Relaxed structures from a DFT study of the gas-phase insertion Zn(CH3)2 + SiCl2 → Zn(SiCl2CH3)(CH3)

They can include metastable forms and fragments. Learned potentials proposed many of the starting structures.

A free molecule (2 C, 2 Cl, 6 H, 1 Si and 1 Zn atoms, singlet), relaxed in ωB97X-D3(BJ):
12
pbc="F F F"
Zn 0.726 0.862 0.345
C 1.342 2.604 0.956
H 0.496 3.294 1.115
H 2.018 3.068 0.219
H 1.89 2.52 1.909
C -1.773 -1.625 -0.691
H -2.349 -1.487 0.238
H -2.178 -0.951 -1.461
H -1.9 -2.664 -1.031
Si 0.027 -1.265 -0.396
Cl 1.009 -1.681 -2.178
Cl 0.692 -2.675 0.975
